Relaxed point defects in CuSi2GaP4 (I-42m)

Each is one defect in a periodic cell, named by the atoms that it adds and removes. Nearby atoms may have rearranged, and its site needn't be the most stable one. Unless it was free, the lattice is the bulk crystal's, which may come from another functional.

One interstitial Cu atom (Cu7Ga6P24Si12, charge +1), loosely relaxed in r2SCAN:
49
Lattice="2.6203 -7.8608 -5.3512 2.6203 7.8608 -5.3512 7.8608 -2.6203 5.3512" pbc="T T T"
Si 5.312 -2.632 -8.014
Si 7.864 -0.004 -8.005
P 3.971 -3.958 -6.671
P 6.606 -1.345 -6.667
P 3.905 1.378 -6.685
Ga 5.244 0.011 -5.351
Ga 5.283 -5.313 -5.293
Cu 7.862 -2.627 -5.336
Cu 2.624 2.626 -5.349
Cu 7.855 2.625 -5.35
P 3.883 -6.61 -3.979
P 6.583 -3.884 -4.006
P 11.86 -3.865 -3.995
P 3.886 -1.352 -4.027
P 9.124 -1.329 -4.019
P 6.589 1.359 -4.001
P 3.911 3.89 -4.022
Cu 10.481 -5.253 -2.704
Si 2.629 -5.223 -2.674
Si 7.816 -5.225 -2.665
Si 5.232 -2.614 -2.685
Si 10.476 -2.546 -2.67
Si 2.623 -0.011 -2.688
Si 7.863 0.012 -2.683
Si 5.247 2.628 -2.68
Si 7.852 5.238 -2.667
P 1.278 -1.269 -1.353
P 6.516 -1.269 -1.365
P 3.97 1.269 -1.368
P 9.231 1.265 -1.356
P 9.196 -9.216 -1.335
P 6.504 -6.504 -1.331
P 3.983 -3.962 -1.348
P 9.159 -3.892 -1.323
P 6.499 3.978 -1.336
Cu 10.487 -5.244 -0.062
Ga 7.866 2.615 -0.061
Ga 7.862 -7.847 -0.005
Ga 2.632 -2.614 -0.017
Cu 0.025 0.016 -0.03
Cu 5.206 -0.038 -0.042
Ga 7.805 -2.577 0.056
P 9.219 -6.501 1.332
P 9.223 -1.267 1.342
P 6.476 1.233 1.337
P 6.493 -3.973 1.358
P 3.964 -1.27 1.362
Si 7.872 -5.23 2.665
Si 7.875 -0.047 2.688

One interstitial Ga atom (Cu6Ga7P24Si12, charge +3), loosely relaxed in r2SCAN:
49
Lattice="2.6203 -7.8608 -5.3512 2.6203 7.8608 -5.3512 7.8608 -2.6203 5.3512" pbc="T T T"
Si 5.423 -2.649 -8.01
Si 7.867 -0.008 -7.999
P 4.005 -4.013 -6.702
P 3.924 1.418 -6.672
P 6.626 -1.339 -6.644
Ga 5.247 0.023 -5.352
Cu 7.863 -2.643 -5.328
Cu 2.629 2.643 -5.336
Cu 7.842 2.635 -5.349
Ga 5.291 -5.388 -5.236
P 9.107 -1.307 -4.05
P 3.845 -6.646 -3.955
P 6.55 -3.874 -4.029
P 3.887 -1.345 -4.042
P 6.593 1.362 -4.005
P 3.955 3.889 -4.043
P 11.843 -3.892 -3.947
Si 2.636 -5.195 -2.676
Si 7.701 -5.213 -2.663
Si 5.217 -2.606 -2.689
Si 10.472 -2.427 -2.67
Si 2.625 -0.029 -2.685
Si 7.865 0.024 -2.699
Si 5.255 2.618 -2.692
Si 7.841 5.225 -2.67
Ga 10.477 -5.248 -2.605
P 3.994 -3.952 -1.354
P 9.112 -3.834 -1.364
P 1.282 -1.282 -1.352
P 6.523 -1.259 -1.382
P 9.257 1.247 -1.377
P 3.966 1.275 -1.377
P 9.17 -9.258 -1.308
P 6.477 -6.506 -1.31
P 6.475 3.983 -1.347
Ga 7.873 2.61 -0.158
Cu 10.486 -5.234 -0.108
Ga 7.866 -7.835 -0.013
Ga 2.668 -2.595 -0.025
Cu 0.018 -0.019 -0.022
Cu 5.218 -0.021 -0.044
Ga 7.746 -2.542 0.104
P 9.222 -6.492 1.312
P 9.251 -1.288 1.323
P 6.48 -3.984 1.363
P 3.987 -1.246 1.371
P 6.499 1.244 1.388
Si 7.881 -5.225 2.654
Si 7.885 -0.17 2.698

One interstitial Ga atom (Cu6Ga7P24Si12, charge +1), loosely relaxed in r2SCAN:
49
Lattice="2.6203 -7.8608 -5.3512 2.6203 7.8608 -5.3512 7.8608 -2.6203 5.3512" pbc="T T T"
Si 5.257 -2.574 -8.019
Si 7.827 0.069 -7.987
Si 5.226 2.63 -8.01
P 3.934 -3.825 -6.673
P 6.6 -1.311 -6.683
P 3.881 1.355 -6.689
Ga 5.203 5.225 -5.377
Cu 2.643 -7.851 -5.326
Ga 5.219 -5.202 -5.323
Cu 2.631 -2.628 -5.319
Cu 7.842 -2.589 -5.334
Ga 5.229 0.005 -5.348
Ga 10.473 0.027 -5.323
Cu 2.617 2.615 -5.341
Cu 7.847 2.622 -5.329
P 3.878 -6.558 -3.986
P 6.583 -3.86 -3.991
P 11.832 -3.874 -4.015
P 3.892 -1.346 -3.992
P 9.118 -1.334 -3.996
P 6.56 1.364 -3.992
P 3.864 3.913 -4.006
Si 7.831 -5.21 -2.675
Si 5.199 -2.634 -2.679
Si 10.498 -2.598 -2.698
Si 2.612 -0.03 -2.672
Si 7.861 0.037 -2.685
Si 5.209 2.645 -2.688
Si 10.489 2.596 -2.651
Si 7.835 5.196 -2.576
P 9.283 -4.029 -1.401
P 6.517 -1.292 -1.383
P 3.873 1.336 -1.394
P 9.212 -9.198 -1.259
P 6.519 -6.478 -1.326
P 3.962 -3.972 -1.325
P 1.258 -1.265 -1.338
P 9.205 1.265 -1.326
P 6.443 3.945 -1.302
Ga 7.972 -2.755 -0.066
Cu 5.104 0.085 -0.135
Ga 7.871 2.643 -0.021
Ga 6.432 -1.201 1.192
P 9.211 -6.504 1.374
P 6.51 -4.013 1.385
P 3.875 -1.288 1.406
P 9.237 -1.285 1.36
P 6.523 1.333 1.376
Si 7.918 0.017 2.765

One interstitial Ga atom (Cu6Ga7P24Si12, charge +2, atomic moments summing to 0.6 μB), relaxed in r2SCAN:
49
Lattice="2.6203 -7.8608 -5.3512 2.6203 7.8608 -5.3512 7.8608 -2.6203 5.3512" pbc="T T T"
Cu 5.247 -0.002 -10.687
Si 5.263 -2.575 -8.02
Si 7.818 0.068 -7.992
Si 5.215 2.635 -8.019
P 6.597 -1.311 -6.686
P 3.875 1.363 -6.691
P 3.967 -3.823 -6.637
Ga 5.234 0.023 -5.358
Ga 5.192 5.211 -5.379
Ga 5.241 -5.221 -5.302
Cu 2.64 -2.628 -5.306
Cu 7.83 -2.584 -5.327
Ga 10.465 0.029 -5.333
Cu 7.844 2.638 -5.341
P 3.863 -6.561 -3.998
P 6.585 -3.86 -3.982
P 11.825 -3.88 -4.006
P 3.893 -1.325 -3.997
P 9.116 -1.331 -4.001
P 6.568 1.373 -3.994
P 3.862 3.898 -3.996
Si 7.83 -5.223 -2.67
Si 5.189 -2.636 -2.683
Si 10.497 -2.588 -2.701
Si 2.6 -0.026 -2.669
Si 7.873 0.051 -2.693
Si 5.213 2.631 -2.679
Si 7.775 5.177 -2.552
P 9.308 -4.048 -1.414
P 6.535 -1.303 -1.393
P 3.9 1.303 -1.366
P 9.208 -9.19 -1.292
P 6.509 -6.475 -1.328
P 3.948 -3.971 -1.336
P 1.253 -1.262 -1.34
P 9.21 1.288 -1.346
P 6.422 3.931 -1.267
Ga 7.989 -2.752 -0.127
Cu 5.141 0.032 -0.1
Cu 10.465 0.009 -0.003
Ga 7.88 2.635 -0.018
Ga 6.471 -1.251 1.222
P 9.196 -6.496 1.36
P 6.478 -3.965 1.364
P 3.869 -1.308 1.41
P 9.212 -1.25 1.356
P 6.547 1.317 1.387
Si 7.868 -5.232 2.687
Si 7.948 0.068 2.792

One interstitial Si atom (Cu6Ga6P24Si13, charge +2), loosely relaxed in r2SCAN:
49
Lattice="2.6203 -7.8608 -5.3512 2.6203 7.8608 -5.3512 7.8608 -2.6203 5.3512" pbc="T T T"
Cu 5.251 -0.011 -10.669
Si 5.25 -2.581 -8.022
Si 7.831 0.068 -7.978
Si 5.224 2.613 -8.011
P 3.92 -3.835 -6.674
P 6.605 -1.329 -6.687
P 3.884 1.342 -6.686
Ga 5.241 0.001 -5.351
Ga 5.206 -5.197 -5.312
Cu 2.626 -2.628 -5.321
Cu 7.848 -2.599 -5.332
Ga 10.469 0.02 -5.314
Cu 2.645 2.625 -5.341
Cu 7.847 2.626 -5.32
P 3.879 -6.578 -3.99
P 6.582 -3.856 -3.984
P 11.808 -3.882 -4.001
P 3.894 -1.347 -3.997
P 9.108 -1.337 -3.987
P 6.566 1.36 -3.987
P 3.882 3.927 -4.007
Si 7.807 -5.219 -2.653
Si 5.181 -2.644 -2.674
Si 10.478 -2.601 -2.683
Si 2.61 -0.024 -2.685
Si 7.875 0.052 -2.675
Si 10.505 2.6 -2.654
Si 5.233 2.661 -2.694
Si 7.871 5.189 -2.583
P 9.261 -4.024 -1.384
P 6.521 -1.295 -1.356
P 3.862 1.367 -1.417
P 9.216 -9.205 -1.262
P 6.51 -6.487 -1.31
P 3.959 -3.988 -1.326
P 1.261 -1.253 -1.343
P 9.228 1.266 -1.326
P 6.465 3.956 -1.298
Cu 5.09 0.1 -0.184
Ga 2.586 -2.638 -0.055
Ga 7.958 -2.737 -0.025
Ga 7.886 2.635 -0.039
Si 6.339 -1.092 1.147
P 9.243 -1.265 1.342
P 9.217 -6.514 1.371
P 6.515 -4.008 1.383
P 3.907 -1.309 1.41
P 6.535 1.309 1.387
Si 7.928 -0.009 2.756

One interstitial Si atom (Cu6Ga6P24Si13, charge +1, atomic moments summing to 0.4 μB), loosely relaxed in r2SCAN:
49
Lattice="2.6203 -7.8608 -5.3512 2.6203 7.8608 -5.3512 7.8608 -2.6203 5.3512" pbc="T T T"
Cu 5.25 -0.004 -10.683
Si 5.235 -2.581 -8.019
Si 7.804 0.069 -7.996
Si 5.229 2.61 -8.016
P 3.892 -3.85 -6.705
P 6.586 -1.323 -6.686
P 3.889 1.348 -6.678
Cu 7.855 -2.594 -5.351
Ga 5.209 5.228 -5.382
Ga 5.2 -5.174 -5.32
Cu 2.627 -2.627 -5.325
Ga 5.229 -0.008 -5.334
Cu 2.635 2.604 -5.32
Cu 7.845 2.6 -5.322
P 3.872 -6.564 -3.999
P 11.807 -3.87 -4.003
P 6.567 -3.82 -3.98
P 3.898 -1.359 -3.973
P 9.109 -1.326 -3.995
P 6.561 1.352 -3.973
P 3.873 3.921 -3.998
Si 7.791 -5.169 -2.67
Si 5.182 -2.638 -2.655
Si 10.481 -2.586 -2.683
Si 2.637 -0.043 -2.666
Si 7.873 0.044 -2.657
Si 5.235 2.669 -2.681
Si 10.51 2.553 -2.643
P 9.257 -4.004 -1.385
P 3.879 1.369 -1.394
P 9.218 -9.206 -1.294
P 6.503 -6.484 -1.339
P 3.956 -3.993 -1.314
P 1.262 -1.274 -1.338
P 6.529 -1.3 -1.326
P 9.215 1.254 -1.294
P 6.495 3.99 -1.338
Cu 5.098 0.12 -0.135
Ga 7.854 -7.838 0.005
Ga 7.98 -2.774 0.035
Ga 7.86 2.649 -0.031
Si 6.394 -1.104 1.119
P 9.223 -6.529 1.369
P 6.545 -4.078 1.393
P 3.889 -1.274 1.402
P 9.276 -1.309 1.378
P 6.495 1.356 1.395
Si 5.29 -2.645 2.676
Si 7.899 -0.025 2.68

P in place of one Cu atom (Cu5Ga6P25Si12, charge +4), loosely relaxed in r2SCAN:
48
Lattice="2.6203 -7.8608 -5.3512 2.6203 7.8608 -5.3512 7.8608 -2.6203 5.3512" pbc="T T T"
Si 5.34 -2.627 -8.035
Si 7.909 -0.063 -7.996
Si 5.148 2.664 -7.997
P 3.905 -3.805 -6.712
P 6.583 -1.337 -6.688
P 3.87 1.345 -6.703
Ga 5.314 -5.165 -5.473
Cu 7.811 -2.658 -5.363
Cu 7.847 2.604 -5.354
P 2.63 -7.851 -5.335
Ga 5.205 0 -5.339
Ga 10.401 0.045 -5.258
Ga 5.313 5.183 -5.255
P 11.789 -3.915 -4.053
P 3.936 -6.535 -4.043
P 6.56 -3.906 -3.982
P 3.851 -1.362 -3.983
P 9.057 -1.371 -4.029
P 6.579 1.337 -4.02
P 3.897 3.854 -4.013
Si 7.873 -5.228 -2.678
Si 5.227 -2.609 -2.668
Si 10.418 -2.543 -2.674
Si 7.804 -0.025 -2.691
Si 2.667 0.078 -2.688
Si 5.258 2.596 -2.694
Si 10.376 2.59 -2.685
Si 7.853 5.146 -2.679
P 6.513 -6.495 -1.365
P 3.969 -3.985 -1.365
P 9.233 -3.972 -1.363
P 9.19 1.21 -1.361
P 9.216 -9.174 -1.31
P 1.294 -1.275 -1.299
P 6.497 -1.282 -1.336
P 4.017 1.265 -1.331
P 6.473 3.96 -1.341
Ga 7.806 2.542 -0.107
Cu 10.471 -5.234 -0.003
Ga 7.874 -2.614 -0.026
Cu 5.275 0.009 0.012
Cu 10.48 0 -0.008
P 6.511 -3.977 1.323
P 9.225 -1.271 1.341
P 9.194 -6.451 1.354
P 4.049 -1.266 1.375
P 6.522 1.264 1.374
Si 7.971 0.058 2.646

P in place of one Cu atom (Cu5Ga6P25Si12, charge +2), loosely relaxed in r2SCAN:
48
Lattice="2.6203 -7.8608 -5.3512 2.6203 7.8608 -5.3512 7.8608 -2.6203 5.3512" pbc="T T T"
Si 5.302 -2.632 -7.984
Si 7.861 -0.071 -8.03
Si 5.164 2.621 -8.025
P 3.893 -3.869 -6.696
P 6.591 -1.35 -6.672
P 3.875 1.351 -6.678
Ga 5.264 -5.232 -5.424
Cu 7.848 -2.637 -5.341
Ga 5.24 0.009 -5.343
Ga 10.395 0.062 -5.306
Cu 2.618 2.629 -5.341
Cu 7.863 2.62 -5.345
Ga 5.316 5.163 -5.297
P 3.895 -6.575 -4.011
P 6.562 -3.905 -4.012
P 3.883 -1.357 -4.02
P 9.098 -1.353 -4.001
P 6.593 1.352 -4.003
P 3.897 3.876 -3.994
P 11.774 -3.943 -3.895
Si 7.85 -5.239 -2.694
Si 5.229 -2.623 -2.685
Si 2.674 0.042 -2.71
Si 7.833 -0.005 -2.669
Si 5.267 2.622 -2.676
Si 10.449 2.615 -2.679
Si 7.87 5.218 -2.678
Si 10.436 -2.578 -2.633
P 9.156 -9.046 -1.39
P 6.475 -6.493 -1.392
P 3.978 -4.015 -1.386
P 1.421 -1.343 -1.384
P 9.193 -3.99 -1.343
P 6.497 -1.279 -1.341
P 4.003 1.27 -1.349
P 9.21 1.262 -1.341
P 6.512 3.993 -1.343
Ga 7.848 2.615 -0.056
Cu 10.474 -5.248 -0.008
Ga 7.857 -2.618 -0.013
Cu 5.249 0.004 0.001
P 10.427 5.198 -0.032
P 9.193 -6.485 1.345
P 4.004 -1.274 1.349
P 9.21 -1.272 1.341
P 6.516 1.287 1.329
P 6.522 -3.968 1.351
Si 7.918 0.066 2.628

P in place of one Cu atom (Cu5Ga6P25Si12, charge +3, atomic moments summing to 0.5 μB), loosely relaxed in r2SCAN:
48
Lattice="2.6203 -7.8608 -5.3512 2.6203 7.8608 -5.3512 7.8608 -2.6203 5.3512" pbc="T T T"
Si 5.32 -2.641 -8.004
Si 7.889 -0.065 -8.006
Si 5.157 2.643 -8.011
P 3.896 -3.844 -6.699
P 6.586 -1.346 -6.681
P 3.874 1.346 -6.692
Ga 5.288 -5.201 -5.444
Cu 7.832 -2.648 -5.356
Cu 7.854 2.612 -5.351
Ga 5.224 0.004 -5.341
Ga 10.403 0.051 -5.285
Ga 5.31 5.177 -5.274
P 3.922 -6.556 -4.017
P 6.561 -3.901 -3.999
P 11.786 -3.94 -3.964
P 3.868 -1.361 -4.002
P 9.08 -1.363 -4.019
P 6.586 1.344 -4.01
P 3.896 3.862 -4.004
Si 7.862 -5.228 -2.688
Si 5.227 -2.617 -2.674
Si 10.428 -2.561 -2.656
Si 7.82 -0.018 -2.682
Si 2.668 0.059 -2.7
Si 5.261 2.607 -2.685
Si 10.409 2.604 -2.681
Si 7.863 5.183 -2.68
P 9.189 -9.101 -1.366
P 6.5 -6.491 -1.375
P 3.969 -3.999 -1.372
P 9.215 -3.978 -1.353
P 9.199 1.234 -1.354
P 1.348 -1.304 -1.335
P 6.497 -1.281 -1.339
P 4.007 1.266 -1.339
P 6.495 3.974 -1.345
Ga 7.833 2.581 -0.082
Cu 10.472 -5.241 -0.005
Ga 7.865 -2.615 -0.018
Cu 5.261 0.006 0.006
Cu 10.48 0.004 -0.002
P 10.457 5.227 -0.005
P 6.515 -3.974 1.336
P 9.217 -1.27 1.341
P 6.516 1.283 1.346
P 9.194 -6.468 1.351
P 4.024 -1.268 1.362
Si 7.94 0.068 2.628

P in place of one Cu atom (Cu5Ga6P25Si12, charge +1, atomic moments summing to 0.4 μB), loosely relaxed in r2SCAN:
48
Lattice="2.6203 -7.8608 -5.3512 2.6203 7.8608 -5.3512 7.8608 -2.6203 5.3512" pbc="T T T"
Si 5.155 2.604 -8.051
Si 7.834 -0.071 -8.04
Si 5.323 -2.715 -7.863
P 3.892 1.344 -6.671
P 3.894 -3.918 -6.64
P 6.623 -1.36 -6.629
Ga 5.225 -5.306 -5.379
Cu 7.874 -2.659 -5.308
Ga 5.248 0.008 -5.321
Ga 10.45 0.027 -5.35
Cu 2.656 2.648 -5.343
Ga 5.242 5.221 -5.297
P 3.812 -6.676 -4.07
P 6.534 -3.915 -4.012
P 9.171 -1.394 -3.993
P 3.854 -1.339 -3.998
P 6.621 1.34 -3.983
P 3.92 3.867 -3.948
P 11.871 -4.068 -3.781
Si 7.839 -5.238 -2.705
Si 5.21 -2.619 -2.683
Si 7.882 -0.029 -2.674
Si 2.652 0.091 -2.688
Si 5.312 2.634 -2.651
Si 10.404 2.637 -2.681
Si 10.502 -2.645 -2.617
P 9.251 -8.994 -1.528
P 6.471 -6.511 -1.389
P 3.923 -3.987 -1.384
P 6.508 -1.283 -1.358
P 9.194 -4.003 -1.345
P 1.274 -1.231 -1.347
P 4.015 1.284 -1.345
P 9.22 1.267 -1.332
P 6.576 4.03 -1.338
P 10.207 5.155 -0.156
Cu 10.472 -5.252 0.007
Cu 5.219 -5.23 -0.017
Ga 7.87 -2.614 -0.022
Cu 5.259 0 -0.012
Ga 7.91 2.669 -0.029
P 6.504 -3.951 1.32
P 3.987 -1.251 1.336
P 9.215 -1.239 1.315
P 6.505 1.35 1.264
P 9.18 -6.48 1.362
Si 7.922 0.157 2.548
Si 5.28 -2.6 2.649

Cu in place of one P atom (Cu7Ga6P23Si12, charge +2), loosely relaxed in r2SCAN:
48
Lattice="2.6203 -7.8608 -5.3512 2.6203 7.8608 -5.3512 7.8608 -2.6203 5.3512" pbc="T T T"
Si 5.294 -2.643 -7.972
P 3.875 -3.893 -6.673
P 6.646 -1.356 -6.681
P 3.9 1.395 -6.698
Ga 5.125 -5.362 -5.282
Cu 7.856 -2.702 -5.292
Ga 5.26 0.014 -5.349
Ga 10.458 0.006 -5.332
Cu 2.612 2.675 -5.328
P 6.502 -3.962 -3.986
P 9.115 -1.35 -4.002
P 3.891 -1.345 -4.043
P 6.586 1.371 -3.999
P 3.924 3.907 -3.988
P 11.931 -3.811 -3.924
Cu 3.641 -6.843 -3.843
Si 5.338 -7.94 -2.686
Si 7.87 -5.24 -2.686
Si 2.547 -5.144 -2.694
Si 5.225 -2.599 -2.685
Si 2.657 0.018 -2.712
Si 7.854 0.017 -2.684
Si 5.249 2.631 -2.651
Si 10.469 -2.577 -2.647
P 9.205 -9.137 -1.387
P 6.507 -6.518 -1.37
P 3.963 -3.967 -1.377
P 9.207 -3.959 -1.359
P 1.348 -1.291 -1.391
P 6.517 -1.259 -1.366
P 9.225 1.291 -1.365
P 6.536 3.996 -1.353
P 3.963 1.253 -1.328
Cu 10.33 5.077 -0.24
Cu 5.239 -5.235 -0.027
Cu 10.464 -5.225 -0.022
Ga 2.661 -2.615 0.027
Ga 7.864 -2.604 -0.017
Cu 5.295 0.034 -0.016
Ga 7.927 2.687 0.004
P 9.173 -6.463 1.315
P 6.51 -3.962 1.32
P 4.049 -1.27 1.31
P 9.224 -1.273 1.336
P 6.556 1.319 1.322
Si 7.898 0.042 2.636
Si 7.845 -5.215 2.66
Si 5.268 -2.624 2.663

Cu in place of one P atom (Cu7Ga6P23Si12, charge -2), loosely relaxed in r2SCAN:
48
Lattice="2.6203 -7.8608 -5.3512 2.6203 7.8608 -5.3512 7.8608 -2.6203 5.3512" pbc="T T T"
Si 5.269 -2.598 -7.978
Si 7.837 -0.064 -8.013
Si 5.193 2.584 -8.021
P 3.901 -3.884 -6.725
P 6.634 -1.442 -6.597
P 3.819 1.363 -6.601
Ga 4.947 -5.516 -5.398
Ga 5.244 -0.026 -5.374
Ga 10.477 0.025 -5.276
Cu 7.809 -2.759 -5.231
P 6.431 -4.07 -4.004
P 3.889 -1.375 -4.016
P 9.103 -1.384 -3.974
P 6.608 1.334 -4.011
P 3.894 3.908 -3.981
P 11.932 -3.768 -3.948
Cu 3.81 -6.688 -3.803
Si 7.798 -5.282 -2.653
Si 5.209 -2.681 -2.673
Si 2.658 -0.001 -2.684
Si 7.856 -0.004 -2.66
Si 5.251 2.607 -2.684
Si 7.867 5.227 -2.661
Si 10.482 -2.592 -2.617
P 9.166 -9.146 -1.353
P 9.18 -3.991 -1.351
P 1.323 -1.288 -1.363
P 6.493 -1.296 -1.352
P 3.966 1.297 -1.368
P 6.514 -6.572 -1.31
P 3.912 -3.968 -1.32
P 9.2 1.29 -1.314
P 6.513 3.96 -1.325
Cu 10.456 -5.266 0.003
Cu 5.241 -5.243 -0.014
Ga 2.663 -2.59 0.049
Ga 7.851 -2.631 0.008
Cu 5.234 -0.001 -0.004
Ga 7.906 2.685 0.044
Cu 10.429 0.012 0.078
P 6.511 1.303 1.331
P 9.18 -6.482 1.426
P 6.494 -3.978 1.368
P 4.019 -1.289 1.415
P 9.172 -1.278 1.395
Si 7.848 -5.22 2.684
Si 7.839 0.04 2.682
Cu 7.817 -2.646 5.161

Cu in place of one P atom (Cu7Ga6P23Si12, charge +1, atomic moments summing to 0.6 μB), loosely relaxed in r2SCAN:
48
Lattice="2.6203 -7.8608 -5.3512 2.6203 7.8608 -5.3512 7.8608 -2.6203 5.3512" pbc="T T T"
Si 5.295 -2.637 -7.963
P 3.878 -3.893 -6.669
P 6.654 -1.362 -6.674
P 3.915 1.403 -6.706
Ga 5.267 0.017 -5.367
Ga 5.103 -5.362 -5.257
Cu 7.852 -2.696 -5.291
Ga 10.451 0.019 -5.347
Cu 2.626 2.661 -5.329
P 6.511 -3.959 -3.986
P 3.898 -1.338 -4.04
P 9.123 -1.349 -4.001
P 6.585 1.369 -3.992
P 3.925 3.909 -3.982
P 11.927 -3.815 -3.925
Cu 3.667 -6.822 -3.83
Si 2.55 -5.139 -2.76
Si 5.331 -7.947 -2.734
Si 7.864 -5.245 -2.676
Si 5.226 -2.603 -2.681
Si 2.656 0.018 -2.706
Si 7.86 0.015 -2.679
Si 10.48 -2.571 -2.643
Si 5.243 2.626 -2.641
P 9.2 -9.138 -1.385
P 6.499 -6.53 -1.38
P 3.952 -3.972 -1.391
P 9.208 -3.953 -1.36
P 1.345 -1.287 -1.383
P 6.519 -1.259 -1.362
P 9.23 1.291 -1.355
P 3.949 1.259 -1.314
P 6.539 3.99 -1.344
Cu 10.327 5.082 -0.235
Cu 5.233 -5.239 -0.032
Cu 10.465 -5.219 -0.019
Ga 2.667 -2.623 0.013
Ga 7.865 -2.605 -0.014
Cu 5.289 0.03 -0.011
Ga 7.926 2.68 0.002
P 9.145 -6.441 1.311
P 6.51 -3.966 1.324
P 4.064 -1.303 1.316
P 9.223 -1.267 1.34
P 6.554 1.317 1.326
Si 7.893 0.043 2.646
Si 7.842 -5.208 2.66
Si 5.272 -2.633 2.662

Cu in place of one P atom (Cu7Ga6P23Si12, charge -1, atomic moments summing to 0.6 μB), loosely relaxed in r2SCAN:
48
Lattice="2.6203 -7.8608 -5.3512 2.6203 7.8608 -5.3512 7.8608 -2.6203 5.3512" pbc="T T T"
Si 5.268 -2.59 -7.992
Si 7.828 -0.046 -7.92
Si 5.21 2.583 -7.944
P 3.887 -3.867 -6.745
P 6.619 -1.441 -6.577
P 3.83 1.349 -6.597
Ga 4.934 -5.493 -5.451
Ga 5.232 -0.04 -5.335
Ga 10.485 -0.002 -5.276
Cu 7.866 2.615 -5.344
Cu 7.808 -2.767 -5.227
P 6.417 -4.085 -4.02
P 11.932 -3.769 -3.984
P 3.88 -1.396 -4.002
P 9.098 -1.386 -3.972
P 6.604 1.329 -4.003
P 3.899 3.908 -3.979
Cu 3.794 -6.709 -3.841
Si 7.798 -5.275 -2.663
Si 5.22 -2.692 -2.679
Si 2.663 0.002 -2.691
Si 5.25 2.604 -2.678
Si 10.477 2.63 -2.661
Si 7.853 5.241 -2.672
Si 10.482 -2.603 -2.632
Si 7.848 -0.012 -2.649
P 9.17 -9.149 -1.379
P 9.187 -4 -1.352
P 1.328 -1.285 -1.37
P 3.966 1.291 -1.36
P 6.525 -6.554 -1.283
P 3.934 -3.971 -1.296
P 6.476 -1.297 -1.347
P 9.208 1.279 -1.319
P 6.504 3.973 -1.335
Cu 10.452 -5.278 0.009
Ga 7.848 -2.634 -0.004
Cu 5.228 0.006 0.002
Ga 7.905 2.691 0.019
Ga 2.651 -2.588 0.056
Cu 10.436 0.018 0.075
P 6.51 1.32 1.316
P 9.208 -6.52 1.426
P 6.501 -3.976 1.367
P 9.176 -1.288 1.379
P 3.979 -1.248 1.413
Si 7.841 0.047 2.65
Cu 7.872 -2.59 5.15

Cu in place of one Ga atom (Cu7Ga5P24Si12, charge -2), relaxed in r2SCAN:
48
Lattice="2.6203 -7.8608 -5.3512 2.6203 7.8608 -5.3512 7.8608 -2.6203 5.3512" pbc="T T T"
Si 5.295 -2.594 -8.005
Si 7.827 -0.043 -8.004
Si 5.193 2.584 -7.994
P 3.905 -3.877 -6.694
P 6.542 -1.301 -6.658
P 3.937 1.295 -6.653
Ga 5.239 -5.254 -5.353
Cu 7.847 -2.62 -5.371
Cu 5.231 -0.016 -5.358
Ga 5.24 5.213 -5.356
Cu 2.618 -2.624 -5.334
Ga 10.465 -0.005 -5.347
Cu 7.852 2.598 -5.326
Cu 2.618 7.853 -5.347
P 3.887 -6.592 -3.992
P 6.578 -3.886 -4
P 11.827 -3.894 -3.986
P 3.938 -1.309 -4.043
P 9.109 -1.349 -4.001
P 6.526 1.288 -4.045
P 3.896 3.869 -3.998
Si 7.858 -5.236 -2.676
Si 5.189 -2.599 -2.698
Si 10.506 -2.57 -2.653
Si 2.662 -0.048 -2.698
Si 7.823 0.037 -2.709
Si 5.287 2.59 -2.706
Si 10.483 2.615 -2.669
P 6.505 -6.517 -1.352
P 9.22 -3.967 -1.35
P 6.512 -1.277 -1.358
P 3.975 1.272 -1.353
P 9.217 -9.203 -1.347
P 3.968 -3.994 -1.348
P 1.276 -1.273 -1.344
P 9.209 1.265 -1.349
P 6.513 3.98 -1.348
Ga 7.862 -2.618 -0.011
Cu 5.243 -0.007 -0.004
Cu 10.484 -0.013 -0.017
Ga 7.875 2.634 -0.014
P 6.514 -3.972 1.349
P 3.968 -1.278 1.347
P 6.52 1.274 1.34
P 9.202 -6.517 1.354
P 9.222 -1.284 1.356
Si 5.244 -2.62 2.674
Si 7.882 0.009 2.675

Cu in place of one Ga atom (Cu7Ga5P24Si12, charge -1, atomic moments summing to 0.7 μB), relaxed in r2SCAN:
48
Lattice="2.6203 -7.8608 -5.3512 2.6203 7.8608 -5.3512 7.8608 -2.6203 5.3512" pbc="T T T"
Si 5.261 -2.607 -8.021
Si 7.851 -0.007 -8.029
Si 5.227 2.598 -8.017
P 3.895 -3.878 -6.694
P 6.522 -1.269 -6.692
P 3.962 1.266 -6.684
Ga 5.244 -5.247 -5.365
Cu 7.814 -2.587 -5.377
Cu 2.658 2.571 -5.37
Ga 5.242 5.217 -5.354
Cu 2.619 -2.622 -5.331
Cu 5.238 -0.01 -5.327
Ga 10.472 -0.002 -5.349
Cu 7.854 2.602 -5.327
P 3.891 -6.59 -4.014
P 6.567 -3.884 -3.999
P 11.825 -3.893 -4.004
P 3.921 -1.316 -4.025
P 9.116 -1.345 -4.003
P 6.551 1.301 -4.022
P 3.9 3.873 -3.997
Si 7.853 -5.232 -2.677
Si 5.193 -2.596 -2.686
Si 10.486 -2.605 -2.671
Si 2.652 -0.044 -2.684
Si 7.831 0.022 -2.694
Si 5.275 2.589 -2.695
P 6.509 -1.274 -1.35
P 3.976 1.268 -1.35
P 9.215 -9.205 -1.345
P 6.508 -6.509 -1.345
P 3.971 -3.991 -1.34
P 9.214 -3.973 -1.346
P 1.273 -1.278 -1.337
P 9.23 1.249 -1.339
P 6.499 3.992 -1.341
Ga 7.857 -2.622 -0.008
Cu 5.243 -0.004 0.001
Ga 7.865 2.62 -0.001
Cu 10.479 5.234 -0.003
P 3.968 -1.276 1.347
P 9.206 -6.521 1.356
P 6.511 -3.977 1.352
P 9.216 -1.292 1.359
P 6.512 1.27 1.35
Si 7.871 -5.243 2.68
Si 5.247 -2.615 2.671
Si 7.878 0.006 2.677
